Relaxed structures: amorphous Ba0.8Be0.2O1 on 4H-SiC

The learned potential PET-MAD made the insulator by melting and quenching. DFT then relaxed each cell, the stacks only partly.

A periodic stack with two interfaces, and hydrogen caps where the channel is cut (Ba36Be9C120H24O57Si120), relaxed in r2SCAN:
366
Lattice="9.2284 5.328 0 -9.2284 5.328 0 0 0 52.2858" pbc="T T T"
Si 6.157 5.307 -0.005
Si -4.598 2.698 0.452
C -1.512 4.484 0.548
C -6.155 7.053 0.523
C -3.092 7.116 0.546
Si 1.515 8.011 0.479
C -3.062 1.786 0.63
C -0.025 1.782 0.578
C 1.59 4.422 0.575
C 4.61 4.433 0.596
C -0.01 7.097 0.631
C -1.546 9.748 0.622
C -7.727 4.46 0.679
C -4.608 4.464 0.692
C 3.074 7.126 0.719
Si -6.15 7.098 2.443
Si -3.081 7.114 2.449
Si -3.059 1.775 2.543
Si -0.006 1.783 2.464
Si -1.523 4.449 2.454
Si 1.55 4.42 2.464
Si 4.611 4.42 2.475
Si -0.019 7.099 2.543
Si -1.546 9.759 2.487
Si -7.703 4.459 2.563
Si -4.607 4.459 2.566
Si 3.076 7.096 2.621
C -1.538 0.888 3.142
C 1.538 0.888 3.142
C -6.152 3.552 3.142
C -3.076 3.552 3.142
C 0 3.552 3.142
C 3.076 3.552 3.142
C 6.152 3.552 3.142
C -4.614 6.216 3.142
C -1.538 6.216 3.142
C 1.538 6.216 3.142
C 4.614 6.216 3.142
C 0 8.88 3.142
Si -1.538 0.888 5.036
Si 1.538 0.888 5.036
Si -6.152 3.552 5.036
Si -3.076 3.552 5.036
Si 0 3.552 5.036
Si 3.076 3.552 5.036
Si 6.152 3.552 5.036
Si -4.614 6.216 5.036
Si -1.538 6.216 5.036
Si 1.538 6.216 5.036
Si 4.614 6.216 5.036
Si 0 8.88 5.036
C -3.076 1.776 5.666
C 0 1.776 5.666
C 3.076 1.776 5.666
C -7.69 4.44 5.666
C -4.614 4.44 5.666
C -1.538 4.44 5.666
C 1.538 4.44 5.666
C 4.614 4.44 5.666
C 7.69 4.44 5.666
C -3.076 7.104 5.666
C 0 7.104 5.666
C 3.076 7.104 5.666
Si -3.076 1.776 7.554
Si 0 1.776 7.554
Si 3.076 1.776 7.554
Si -7.69 4.44 7.554
Si -4.614 4.44 7.554
Si -1.538 4.44 7.554
Si 1.538 4.44 7.554
Si 4.614 4.44 7.554
Si 7.69 4.44 7.554
Si -3.076 7.104 7.554
Si 0 7.104 7.554
Si 3.076 7.104 7.554
C 0 0 8.178
C -4.614 2.664 8.178
C -1.538 2.664 8.178
C 1.538 2.664 8.178
C 4.614 2.664 8.178
C -6.152 5.328 8.178
C -3.076 5.328 8.178
C 0 5.328 8.178
C 3.076 5.328 8.178
C 6.152 5.328 8.178
C -1.538 7.992 8.178
C 1.538 7.992 8.178
Si 0 0 10.071
Si -4.614 2.664 10.071
Si -1.538 2.664 10.071
Si 1.538 2.664 10.071
Si 4.614 2.664 10.071
Si -6.152 5.328 10.071
Si -3.076 5.328 10.071
Si 0 5.328 10.071
Si 3.076 5.328 10.071
Si 6.152 5.328 10.071
Si -1.538 7.992 10.071
Si 1.538 7.992 10.071
C -3.076 1.776 10.702
C 0 1.776 10.702
C 3.076 1.776 10.702
C -7.69 4.44 10.702
C -4.614 4.44 10.702
C -1.538 4.44 10.702
C 1.538 4.44 10.702
C 4.614 4.44 10.702
C 7.69 4.44 10.702
C -3.076 7.104 10.702
C 0 7.104 10.702
C 3.076 7.104 10.702
H -3.076 1.776 11.772
H 0 1.776 11.772
H 3.076 1.776 11.772
H -7.69 4.44 11.772
H -4.614 4.44 11.772
H -1.538 4.44 11.772
H 1.538 4.44 11.772
H 4.614 4.44 11.772
H 7.69 4.44 11.772
H -3.076 7.104 11.772
H 0 7.104 11.772
H 3.076 7.104 11.772
H -3.076 1.776 15.632
H 0 1.776 15.632
H 3.076 1.776 15.632
H -7.69 4.44 15.632
H -4.614 4.44 15.632
H -1.538 4.44 15.632
H 1.538 4.44 15.632
H 4.614 4.44 15.632
H 7.69 4.44 15.632
H -3.076 7.104 15.632
H 0 7.104 15.632
H 3.076 7.104 15.632
C -3.076 1.776 16.702
C 0 1.776 16.702
C 3.076 1.776 16.702
C -7.69 4.44 16.702
C -4.614 4.44 16.702
C -1.538 4.44 16.702
C 1.538 4.44 16.702
C 4.614 4.44 16.702
C 7.69 4.44 16.702
C -3.076 7.104 16.702
C 0 7.104 16.702
C 3.076 7.104 16.702
Si 0 0 17.333
Si -4.614 2.664 17.333
Si -1.538 2.664 17.333
Si 1.538 2.664 17.333
Si 4.614 2.664 17.333
Si -6.152 5.328 17.333
Si -3.076 5.328 17.333
Si 0 5.328 17.333
Si 3.076 5.328 17.333
Si 6.152 5.328 17.333
Si -1.538 7.992 17.333
Si 1.538 7.992 17.333
C 0 0 19.227
C -4.614 2.664 19.227
C -1.538 2.664 19.227
C 1.538 2.664 19.227
C 4.614 2.664 19.227
C -6.152 5.328 19.227
C -3.076 5.328 19.227
C 0 5.328 19.227
C 3.076 5.328 19.227
C 6.152 5.328 19.227
C -1.538 7.992 19.227
C 1.538 7.992 19.227
Si -3.076 1.776 19.85
Si 0 1.776 19.85
Si 3.076 1.776 19.85
Si -7.69 4.44 19.85
Si -4.614 4.44 19.85
Si -1.538 4.44 19.85
Si 1.538 4.44 19.85
Si 4.614 4.44 19.85
Si 7.69 4.44 19.85
Si -3.076 7.104 19.85
Si 0 7.104 19.85
Si 3.076 7.104 19.85
C -3.076 1.776 21.738
C 0 1.776 21.738
C 3.076 1.776 21.738
C -7.69 4.44 21.738
C -4.614 4.44 21.738
C -1.538 4.44 21.738
C 1.538 4.44 21.738
C 4.614 4.44 21.738
C 7.69 4.44 21.738
C -3.076 7.104 21.738
C 0 7.104 21.738
C 3.076 7.104 21.738
Si -1.538 0.888 22.369
Si 1.538 0.888 22.369
Si -6.152 3.552 22.369
Si -3.076 3.552 22.369
Si 0 3.552 22.369
Si 3.076 3.552 22.369
Si 6.152 3.552 22.369
Si -4.614 6.216 22.369
Si -1.538 6.216 22.369
Si 1.538 6.216 22.369
Si 4.614 6.216 22.369
Si 0 8.88 22.369
C -1.538 0.888 24.262
C 1.538 0.888 24.262
C -6.152 3.552 24.262
C -3.076 3.552 24.262
C 0 3.552 24.262
C 3.076 3.552 24.262
C 6.152 3.552 24.262
C -4.614 6.216 24.262
C -1.538 6.216 24.262
C 1.538 6.216 24.262
C 4.614 6.216 24.262
C 0 8.88 24.262
Si -4.618 4.433 24.797
Si -3.064 7.112 24.835
Si 3.053 1.773 24.878
Si -1.525 4.43 24.856
Si 4.606 4.446 24.893
Si 7.699 4.447 24.934
Si -7.695 4.452 24.936
Si 0.006 7.114 24.922
Si 3.056 7.101 24.879
Si 6.168 7.089 24.867
Si -0.013 1.786 24.992
Si 1.533 4.438 24.952
C -4.607 4.424 26.696
C -1.531 4.437 26.726
C 6.151 7.077 26.745
C 1.521 4.44 26.836
C -7.672 4.483 26.816
C 4.596 4.46 26.828
C 7.684 4.457 26.799
C -6.177 7.084 26.773
C -3.079 7.119 26.831
C -0.005 7.113 26.779
C 3.037 7.123 26.804
C -0.05 1.813 26.942
Si -3.058 5.302 27.009
Si 4.617 7.96 27.007
Si 4.56 2.675 27.057
Si -0.012 0.009 27.535
Si -6.101 5.321 27.471
Si -0.026 5.339 27.476
Si 3.017 5.345 27.523
Si 6.168 5.333 27.527
Si -1.487 8.038 27.483
Si 1.488 8.045 27.477
Si -1.651 2.721 27.571
Si 1.535 2.677 27.598
O -5.617 5.252 28.995
O -0.287 5.259 29.03
O -2.173 2.978 29.063
O 3.042 5.507 29.099
O 6.067 5.457 29.098
O -1.45 8.065 29.083
O 1.371 8.123 29.082
O 0.004 10.435 29.132
O 1.823 2.549 29.151
Be -0.065 8.878 29.713
Ba 4.546 7.679 30.224
Ba -2.836 5.455 30.264
Ba 4.486 3.782 30.599
Ba -7.19 5.794 30.946
Ba 1.047 6.128 30.925
O -0.061 8.739 31.26
Be -1.452 8.089 31.654
O -4.154 4.207 31.902
O 4.595 5.995 31.876
Ba 7.352 5.982 31.902
O -1.44 6.553 31.911
O -2.577 8.981 32.181
O 3.452 2.244 32.303
O 1.06 5.281 33.429
O -7.804 5.24 33.557
Ba 1.466 2.618 33.835
Ba -1.419 4.862 33.876
O -1.286 2.196 34.044
Ba 0.315 8.241 33.969
Ba -5.474 4.78 34.129
Ba 3.49 5.723 34.081
Ba -3.876 7.958 34.235
O 2.69 7.845 34.981
O -1.754 7.106 35.406
Be -1.188 2.279 35.593
O -5.995 7.104 35.663
O 4.855 4.502 36.05
O -0.199 3.408 36.181
Be 2.308 8.506 36.316
Ba -8.167 5.917 36.42
O -1.718 1.257 36.667
O 0.8 8.673 36.747
Ba 0.037 6.047 37.038
O -5.793 3.914 37.073
Ba 7.116 4.116 37.123
Ba 4.716 6.861 37.376
Ba 3.054 3.356 37.647
Ba -4.279 5.62 38.372
O 2.412 6.187 38.471
O 1.6 1.118 38.729
Ba -0.963 2.982 38.699
O -1.743 5.461 38.785
Ba 1.836 9.019 39.211
O 5.538 4.938 39.308
O -3.426 2.234 39.8
O -4.758 7.902 39.822
Be 5.667 3.522 40.013
Be 6.322 6.081 40.004
O -5.093 4.333 40.51
Ba 3.02 5.177 40.63
Be -4.598 2.872 40.674
O 0.618 3.997 40.738
O 7.651 5.835 40.757
O -2.318 8.528 40.844
Ba -0.828 6.161 41.044
Be -1.199 9.617 41.028
Ba 1.082 1.512 41.113
O 0.267 9.203 41.317
O 4.058 7.322 41.817
Ba -4.338 6.409 42.064
Ba -2.304 2.58 42.469
O -2.269 5.065 42.933
Ba 2.369 8.975 42.885
O -6.646 6.222 43.115
O -1.042 2.281 44.569
Ba 1.104 1.009 45.152
Ba -1.15 4.526 45.4
O 2.436 9.129 45.395
Ba -4.358 2.633 46.112
Be 2.249 9.29 46.891
O -3.246 4.607 47.18
O 0.3 3.769 47.535
O -7.901 5.042 47.571
O 5.817 6.182 47.814
O 3.159 8.506 47.923
Ba -0.366 1.491 48.701
Ba -5.2 5.699 48.719
Ba 6.266 3.91 48.936
Ba 2.249 4.288 49.02
Ba -1.479 5.064 49.004
Ba 5.064 7.513 49.634
Ba 1.166 8.554 49.579
O 1.466 2.562 50.545
O 4.531 2.745 50.48
O -1.67 2.781 50.572
O -3.374 5.221 50.625
O 0.363 5.522 50.615
O -1.426 7.924 50.559
O 0.02 10.52 50.639
O -6.223 4.711 50.719
O 6.204 5.446 50.694
O 3.249 5.831 50.704
Si 4.588 2.664 52.106
Si 1.528 2.618 52.152
Si -1.528 2.716 52.175
Si -6.171 5.236 52.243
Si -3.098 5.34 52.203
Si 0.099 5.338 52.191
Si 9.174 5.332 52.227
Si 3.12 5.371 52.243
Si -1.55 7.991 52.166

A periodic stack with two interfaces, and hydrogen caps where the channel is cut (Ba36Be9C120H24O57Si120), relaxed in r2SCAN:
366
Lattice="9.2284 5.328 0 -9.2284 5.328 0 0 0 53.7321" pbc="T T T"
Si 4.616 2.68 0.004
Si -3.059 5.319 0.058
C -0.04 1.725 0.584
C 3.068 1.808 0.632
C -7.633 4.431 0.587
C -4.599 4.438 0.644
C -1.539 4.424 0.628
C 1.501 4.425 0.573
C 4.624 4.442 0.595
C 0.003 7.093 0.623
C 3.072 7.078 0.564
C 6.131 7.088 0.587
Si -1.551 7.995 0.571
C 7.702 4.448 0.674
C -3.093 7.098 0.706
Si -0.006 1.766 2.476
Si 3.068 1.788 2.501
Si -7.669 4.442 2.482
Si -4.611 4.429 2.509
Si -1.535 4.426 2.498
Si 1.528 4.433 2.469
Si 4.608 4.446 2.483
Si 3.081 7.101 2.466
Si 6.142 7.102 2.475
Si 7.692 4.461 2.572
Si -3.093 7.096 2.592
Si 0.016 7.092 2.552
C -1.538 0.888 3.142
C 1.538 0.888 3.142
C -6.152 3.552 3.142
C -3.076 3.552 3.142
C 0 3.552 3.142
C 3.076 3.552 3.142
C 6.152 3.552 3.142
C -4.614 6.216 3.142
C -1.538 6.216 3.142
C 1.538 6.216 3.142
C 4.614 6.216 3.142
C 0 8.88 3.142
Si -1.538 0.888 5.036
Si 1.538 0.888 5.036
Si -6.152 3.552 5.036
Si -3.076 3.552 5.036
Si 0 3.552 5.036
Si 3.076 3.552 5.036
Si 6.152 3.552 5.036
Si -4.614 6.216 5.036
Si -1.538 6.216 5.036
Si 1.538 6.216 5.036
Si 4.614 6.216 5.036
Si 0 8.88 5.036
C -3.076 1.776 5.666
C 0 1.776 5.666
C 3.076 1.776 5.666
C -7.69 4.44 5.666
C -4.614 4.44 5.666
C -1.538 4.44 5.666
C 1.538 4.44 5.666
C 4.614 4.44 5.666
C 7.69 4.44 5.666
C -3.076 7.104 5.666
C 0 7.104 5.666
C 3.076 7.104 5.666
Si -3.076 1.776 7.554
Si 0 1.776 7.554
Si 3.076 1.776 7.554
Si -7.69 4.44 7.554
Si -4.614 4.44 7.554
Si -1.538 4.44 7.554
Si 1.538 4.44 7.554
Si 4.614 4.44 7.554
Si 7.69 4.44 7.554
Si -3.076 7.104 7.554
Si 0 7.104 7.554
Si 3.076 7.104 7.554
C 0 0 8.178
C -4.614 2.664 8.178
C -1.538 2.664 8.178
C 1.538 2.664 8.178
C 4.614 2.664 8.178
C -6.152 5.328 8.178
C -3.076 5.328 8.178
C 0 5.328 8.178
C 3.076 5.328 8.178
C 6.152 5.328 8.178
C -1.538 7.992 8.178
C 1.538 7.992 8.178
Si 0 0 10.071
Si -4.614 2.664 10.071
Si -1.538 2.664 10.071
Si 1.538 2.664 10.071
Si 4.614 2.664 10.071
Si -6.152 5.328 10.071
Si -3.076 5.328 10.071
Si 0 5.328 10.071
Si 3.076 5.328 10.071
Si 6.152 5.328 10.071
Si -1.538 7.992 10.071
Si 1.538 7.992 10.071
C -3.076 1.776 10.702
C 0 1.776 10.702
C 3.076 1.776 10.702
C -7.69 4.44 10.702
C -4.614 4.44 10.702
C -1.538 4.44 10.702
C 1.538 4.44 10.702
C 4.614 4.44 10.702
C 7.69 4.44 10.702
C -3.076 7.104 10.702
C 0 7.104 10.702
C 3.076 7.104 10.702
H -3.076 1.776 11.772
H 0 1.776 11.772
H 3.076 1.776 11.772
H -7.69 4.44 11.772
H -4.614 4.44 11.772
H -1.538 4.44 11.772
H 1.538 4.44 11.772
H 4.614 4.44 11.772
H 7.69 4.44 11.772
H -3.076 7.104 11.772
H 0 7.104 11.772
H 3.076 7.104 11.772
H -3.076 1.776 15.632
H 0 1.776 15.632
H 3.076 1.776 15.632
H -7.69 4.44 15.632
H -4.614 4.44 15.632
H -1.538 4.44 15.632
H 1.538 4.44 15.632
H 4.614 4.44 15.632
H 7.69 4.44 15.632
H -3.076 7.104 15.632
H 0 7.104 15.632
H 3.076 7.104 15.632
C -3.076 1.776 16.702
C 0 1.776 16.702
C 3.076 1.776 16.702
C -7.69 4.44 16.702
C -4.614 4.44 16.702
C -1.538 4.44 16.702
C 1.538 4.44 16.702
C 4.614 4.44 16.702
C 7.69 4.44 16.702
C -3.076 7.104 16.702
C 0 7.104 16.702
C 3.076 7.104 16.702
Si 0 0 17.333
Si -4.614 2.664 17.333
Si -1.538 2.664 17.333
Si 1.538 2.664 17.333
Si 4.614 2.664 17.333
Si -6.152 5.328 17.333
Si -3.076 5.328 17.333
Si 0 5.328 17.333
Si 3.076 5.328 17.333
Si 6.152 5.328 17.333
Si -1.538 7.992 17.333
Si 1.538 7.992 17.333
C 0 0 19.227
C -4.614 2.664 19.227
C -1.538 2.664 19.227
C 1.538 2.664 19.227
C 4.614 2.664 19.227
C -6.152 5.328 19.227
C -3.076 5.328 19.227
C 0 5.328 19.227
C 3.076 5.328 19.227
C 6.152 5.328 19.227
C -1.538 7.992 19.227
C 1.538 7.992 19.227
Si -3.076 1.776 19.85
Si 0 1.776 19.85
Si 3.076 1.776 19.85
Si -7.69 4.44 19.85
Si -4.614 4.44 19.85
Si -1.538 4.44 19.85
Si 1.538 4.44 19.85
Si 4.614 4.44 19.85
Si 7.69 4.44 19.85
Si -3.076 7.104 19.85
Si 0 7.104 19.85
Si 3.076 7.104 19.85
C -3.076 1.776 21.738
C 0 1.776 21.738
C 3.076 1.776 21.738
C -7.69 4.44 21.738
C -4.614 4.44 21.738
C -1.538 4.44 21.738
C 1.538 4.44 21.738
C 4.614 4.44 21.738
C 7.69 4.44 21.738
C -3.076 7.104 21.738
C 0 7.104 21.738
C 3.076 7.104 21.738
Si -1.538 0.888 22.369
Si 1.538 0.888 22.369
Si -6.152 3.552 22.369
Si -3.076 3.552 22.369
Si 0 3.552 22.369
Si 3.076 3.552 22.369
Si 6.152 3.552 22.369
Si -4.614 6.216 22.369
Si -1.538 6.216 22.369
Si 1.538 6.216 22.369
Si 4.614 6.216 22.369
Si 0 8.88 22.369
C -1.538 0.888 24.262
C 1.538 0.888 24.262
C -6.152 3.552 24.262
C -3.076 3.552 24.262
C 0 3.552 24.262
C 3.076 3.552 24.262
C 6.152 3.552 24.262
C -4.614 6.216 24.262
C -1.538 6.216 24.262
C 1.538 6.216 24.262
C 4.614 6.216 24.262
C 0 8.88 24.262
Si -3.076 1.79 24.923
Si 0.002 1.781 24.852
Si -7.68 4.434 24.873
Si -4.604 4.444 24.938
Si -1.546 4.439 24.92
Si 1.528 4.438 24.859
Si 4.619 4.439 24.855
Si -6.144 7.102 24.867
Si -3.077 7.099 24.928
Si -0.009 7.102 24.924
Si 3.074 7.113 24.878
Si -1.54 9.756 24.882
C 3.08 1.793 26.695
C -3.073 1.791 26.8
C 0.011 1.781 26.753
C -7.661 4.431 26.806
C -4.616 4.444 26.846
C -1.532 4.423 26.789
C 1.515 4.436 26.791
C 4.622 4.446 26.762
C -3.092 7.124 26.814
C -0.009 7.105 26.796
C 3.064 7.125 26.808
C -1.535 9.74 26.845
Si -9.208 5.324 27.02
Si 3.066 5.336 27.01
Si 1.572 2.639 27.378
Si 4.575 2.663 27.43
Si -6.131 5.402 27.43
Si 6.151 5.362 27.436
Si -4.602 2.665 27.518
Si -1.526 2.651 27.488
Si -3.057 5.337 27.461
Si -0.03 5.343 27.456
Si -1.541 7.925 27.548
Si 1.494 7.974 27.524
O 1.644 2.611 28.978
O 4.304 2.747 29.025
O 6.125 5.257 29.015
O -6.19 5.694 29.02
O -1.349 2.499 29.075
O -2.875 5.41 29.067
O -0.093 5.376 29.068
O 4.556 7.914 29.123
O 1.516 8.037 29.11
O -1.539 7.725 29.165
Be 2.954 1.935 29.664
Be -1.453 6.061 29.706
Ba 4.003 5.448 30.337
Ba 8.174 5.499 30.464
Ba -6.369 4.006 30.835
Ba -2.927 3.54 30.892
Ba 0.573 3.628 31.046
O 2.915 2.098 31.231
Ba -3.659 7.469 31.241
O -1.52 5.782 31.288
O 5.671 4.646 31.989
Ba 0.412 7.343 31.995
O 0.637 9.893 32.188
O -1.198 2.101 32.286
O 2.897 6.611 32.393
O -4.543 4.521 32.699
Ba -6.878 6.232 33.413
Be -0.582 2.53 33.648
O 0.813 3.228 33.694
Ba 3.588 4.259 33.779
Ba 7.48 4.906 33.799
Ba -2.48 5.697 34.117
O -4.368 7.377 34.141
O -0.986 7.719 34.134
Ba 4.411 7.76 34.133
O -1.314 2.198 34.987
O 4.967 5.381 35.522
Be -4.827 6.948 35.545
O 2.955 1.92 36.005
Ba 0.423 8.076 36.114
Be -1.639 1.33 36.243
O 2.975 8.471 36.179
Ba 0.823 3.359 36.332
O 8.206 5.233 36.45
O -3.845 6.138 36.485
Ba -3.027 8.852 37.018
O 0.145 5.783 37.187
O -2.357 2.013 37.432
Ba -5.986 5.144 37.577
Ba 4.449 6.729 37.611
Ba -2.218 4.479 37.902
O 0.302 2.952 38.96
O 4.94 4.534 38.964
Ba -1.023 0.695 39.138
O -4.503 3.918 39.296
O -1.169 8.58 39.267
Ba 0.398 6.616 39.528
Ba 2.785 3.565 39.861
Be -0.408 3.426 40.237
O -1.092 4.821 40.393
Ba 6.297 3.854 40.924
Ba -3.683 5.358 41.237
Ba 4.144 7.516 41.282
O 2.276 5.489 41.41
O -0.443 2.45 41.477
O 6.473 6.366 41.464
O -5.034 7.717 41.601
Be -1.964 2.256 42.013
O -5.583 4.331 42.524
O -2.556 3.415 42.89
Ba -7.026 6.414 42.912
Ba -0.068 4.458 42.996
Ba 3.774 4.694 43.457
O 1.835 3.409 44.271
Ba -4.503 3.74 44.618
O 3.84 6.809 44.776
O -6.161 6.531 45.177
Be 2.674 2.716 45.436
O 3.28 3.532 46.617
Ba 3.306 6.094 46.984
Ba -5.63 6.383 47.661
O 4.187 7.838 48.646
O -7.527 6.298 49.133
O -4.354 6.175 49.945
Ba -3.001 4.017 50.32
Ba 2.942 2.956 50.443
Ba -6.676 4.069 50.383
Ba -0.386 1.312 50.534
Ba 4.67 6.132 50.596
Ba -1.072 7.627 51.352
Be -4.423 6.303 51.538
O -4.658 2.792 52.025
O 3.061 5.122 52.036
O -0.232 5.496 52.035
O 1.399 7.899 52.045
O 1.345 2.504 52.078
O -1.684 2.755 52.059
O 6.375 5.203 52.063
O -5.823 5.571 52.119
O -4.446 7.838 52.117
O 0.018 10.259 52.09
O -3.113 5.591 52.182
Si -0.041 5.295 53.624
Si 3.05 5.28 53.646
Si 1.482 2.63 53.687
Si -4.623 2.679 53.663
Si -1.578 2.659 53.669
Si 6.175 5.31 53.663
Si -6.089 5.378 53.725
Si 1.559 7.978 53.65
Si 0.041 10.579 53.684
